Relaxed structures: amorphous Zr37Hf35La28 oxide

A learned potential made each cell by melting and quenching, and DFT then relaxed it at 0 K.

A cell of the glass, with its volume free (Hf12La10O65Zr13), relaxed in r2SCAN+rVV10:
100
Lattice="11.1951 0 0 0 11.1951 0 0 0 11.1951" pbc="T T T"
Zr 10.995 0.008 0.236
O 4.814 3.196 0.26
O 1.959 6.744 0.429
O 9.396 9.825 0.597
La 4.942 10.006 0.637
Zr 6.721 7.03 0.659
O 7.748 2.462 0.822
Zr 3.81 5.788 0.988
O 10.545 1.637 1.229
O 8.617 6.477 1.223
O 2.036 1.615 1.472
O 10.079 4.188 1.514
O 10.81 7.608 1.713
Hf 1.545 8.315 1.698
O 5.396 0.915 1.823
Hf 0.635 3.207 1.92
O 2.722 4.229 1.912
O 6.447 8.74 1.907
O 5.544 6.064 2.088
O 3.039 9.812 2.102
O 0.474 10.389 2.106
O 3.074 6.944 2.64
Zr 10.011 5.882 2.688
La 8.739 2.225 2.896
Hf 2.092 0.218 2.965
La 9.654 9.502 3.05
O 0.629 4.993 3.235
Zr 4.946 2.256 3.315
O 6.714 3.139 3.569
O 11.12 2.46 3.706
La 5.179 7.962 3.688
O 0.923 8.261 3.69
Zr 2.63 5.232 3.878
O 2.952 1.703 3.956
O 9.24 4.548 4.004
O 8.702 0.164 4.144
O 9.338 7.368 4.074
O 4.22 4.096 4.348
O 1.268 10.728 4.765
O 5.211 1.171 4.922
O 3.8 9.587 4.909
Hf 10.813 3.771 5.248
La 7.134 4.786 5.179
Hf 1.999 8.735 5.195
O 2.725 6.825 5.303
O 6.07 6.848 5.377
O 6.677 9.498 5.354
O 1.737 4.273 5.505
O 10.011 9.636 5.707
O 10.983 5.758 5.948
Zr 10.02 7.512 5.959
Hf 8.206 10.702 6.033
O 9.046 3.275 6.147
Zr 5.072 10.729 6.12
Hf 0.054 0.191 6.226
La 3.355 2.745 6.244
O 0.58 2.114 6.407
O 8.438 6.836 6.778
O 0.857 8.164 6.788
O 6.795 0.635 6.945
O 6.336 3.551 6.948
O 9.466 0.788 7.041
Zr 1.689 5.852 6.989
Hf 6.71 7.913 6.988
O 3.602 0.503 7.116
O 3.482 5.172 7.475
O 5.056 9.117 7.519
Zr 7.856 2.349 7.586
O 7.928 9.489 7.78
O 0.979 10.755 7.843
O 0.817 4.562 8.338
O 5.978 6.604 8.255
La 0.052 2.303 8.791
O 1.678 7.038 8.833
O 2.894 2.457 8.921
O 9.214 3.184 8.895
La 4.051 7.548 8.939
Hf 0.877 8.933 8.905
Zr 2.922 0.302 8.994
La 5.273 4.383 8.953
O 10.117 8.71 9.189
O 6.699 2.527 9.381
O 2.828 9.521 9.436
Hf 8.37 10.054 9.699
O 9.771 0.314 9.804
O 1.334 0.77 10.229
Zr 1.173 5.436 10.159
O 3.268 4.934 10.354
O 10.472 6.042 10.417
O 4.148 0.776 10.544
O 7.868 8.188 10.491
O 6.768 10.966 10.535
O 6.589 5.378 10.687
La 8.626 4.275 10.81
Zr 2.95 2.625 11.002
O 0.991 3.539 10.997
O 0.676 9.028 10.995
Hf 6.19 1.694 11.139
Hf 9.852 7.834 11.087
O 4.718 7.57 11.181

A cell of the glass, with its volume free (Hf13La10O67Zr13), relaxed in r2SCAN+rVV10:
103
Lattice="11.3264 0 0 0 11.3264 0 0 0 11.3264" pbc="T T T"
O 4.914 7.807 0.013
O 10.812 4.83 0.087
O 8.96 1.286 0.22
O 2.276 8.771 0.326
O 0.134 10.944 0.254
O 4.386 2.615 0.603
La 2.059 3.967 0.647
Zr 7.506 11.029 0.749
Hf 4.109 9.502 0.88
O 6.043 4.892 1.166
O 3.205 0.074 1.284
Zr 9.63 6.264 1.322
O 10.995 7.787 1.259
O 6.127 9.696 1.412
O 11.173 2.484 1.564
O 8.827 4.18 1.637
La 6.305 7.146 1.643
Zr 1.166 0.656 1.691
O 6.557 1.224 1.655
Zr 1.822 7.311 1.677
Hf 7.003 3.182 1.821
O 2.124 5.462 2.524
O 3.504 8.21 2.509
O 8.783 10.795 2.505
O 8.512 7.348 2.555
O 10.817 5.273 2.706
La 4.507 1.231 2.966
O 0.941 10.528 3.031
O 2.212 1.945 3.069
Hf 10.216 3.346 3.16
O 5.708 3.274 3.324
La 10.231 9.032 3.342
O 8.366 2.532 3.404
O 0.954 7.654 3.516
O 4.416 10.381 4.044
Hf 8.566 0.611 4.121
Hf 0.825 5.668 4.156
O 11.088 1.905 4.294
La 2.425 9.287 4.492
O 6.642 0.567 4.551
Hf 1.687 2.121 5.043
O 10.363 4.439 4.981
O 1.837 4.18 5.085
O 9.885 7.586 5.249
O 9.7 10.705 5.178
La 6.65 2.906 5.331
O 3.749 1.5 5.409
O 6.619 6.241 5.649
Zr 5.381 10.683 5.763
O 1.324 6.616 5.869
O 8.836 1.836 5.987
O 1.138 0.502 6.204
Zr 8.031 7.615 6.194
O 6.785 9.345 6.255
O 0.72 9.157 6.61
O 3.627 9.993 6.625
Zr 10.339 0.543 6.755
O 4.973 3.745 6.788
Zr 9.688 4.005 6.823
O 7.609 4.004 7.143
Zr 2.084 5.14 7.086
Zr 10.967 7.466 7.082
O 5.809 0.907 7.168
O 2.244 2.96 7.185
O 9.097 6.099 7.215
Hf 5.828 5.515 7.332
Hf 4.091 2.05 7.367
O 10.928 2.426 7.406
O 0.007 5.038 7.516
O 3.9 6.052 7.577
O 9.288 8.737 7.566
Hf 1.929 10.403 7.663
O 6.961 7.271 8.149
O 8.961 0.318 8.376
O 1.398 6.704 8.43
O 0.235 0.037 8.643
O 2.888 0.835 8.598
La 7.503 9.716 8.752
La 7.28 2.042 8.857
Zr 1.144 2.109 8.852
O 1.995 9.173 9.125
Hf 8.284 6.063 9.236
O 4.883 2.464 9.335
O 9.335 4.297 9.314
O 6.38 5.046 9.265
O 1.585 4.006 9.441
O 10.212 7.03 9.372
Hf 0.188 5.466 9.605
La 3.379 7.295 9.676
O 10.779 2.218 10.026
O 6.767 0.177 10.194
Zr 10.098 0.279 10.234
O 4.291 10.438 10.434
La 0.206 8.795 10.498
Zr 3.836 1.014 10.619
O 8.938 9.942 10.7
Hf 5.322 4.083 10.766
O 3.727 5.15 10.761
O 1.942 1.711 10.915
O 7.352 3.176 10.998
O 1.429 6.413 11.052
Hf 9.515 3.264 11.187
O 8.17 6.538 11.19
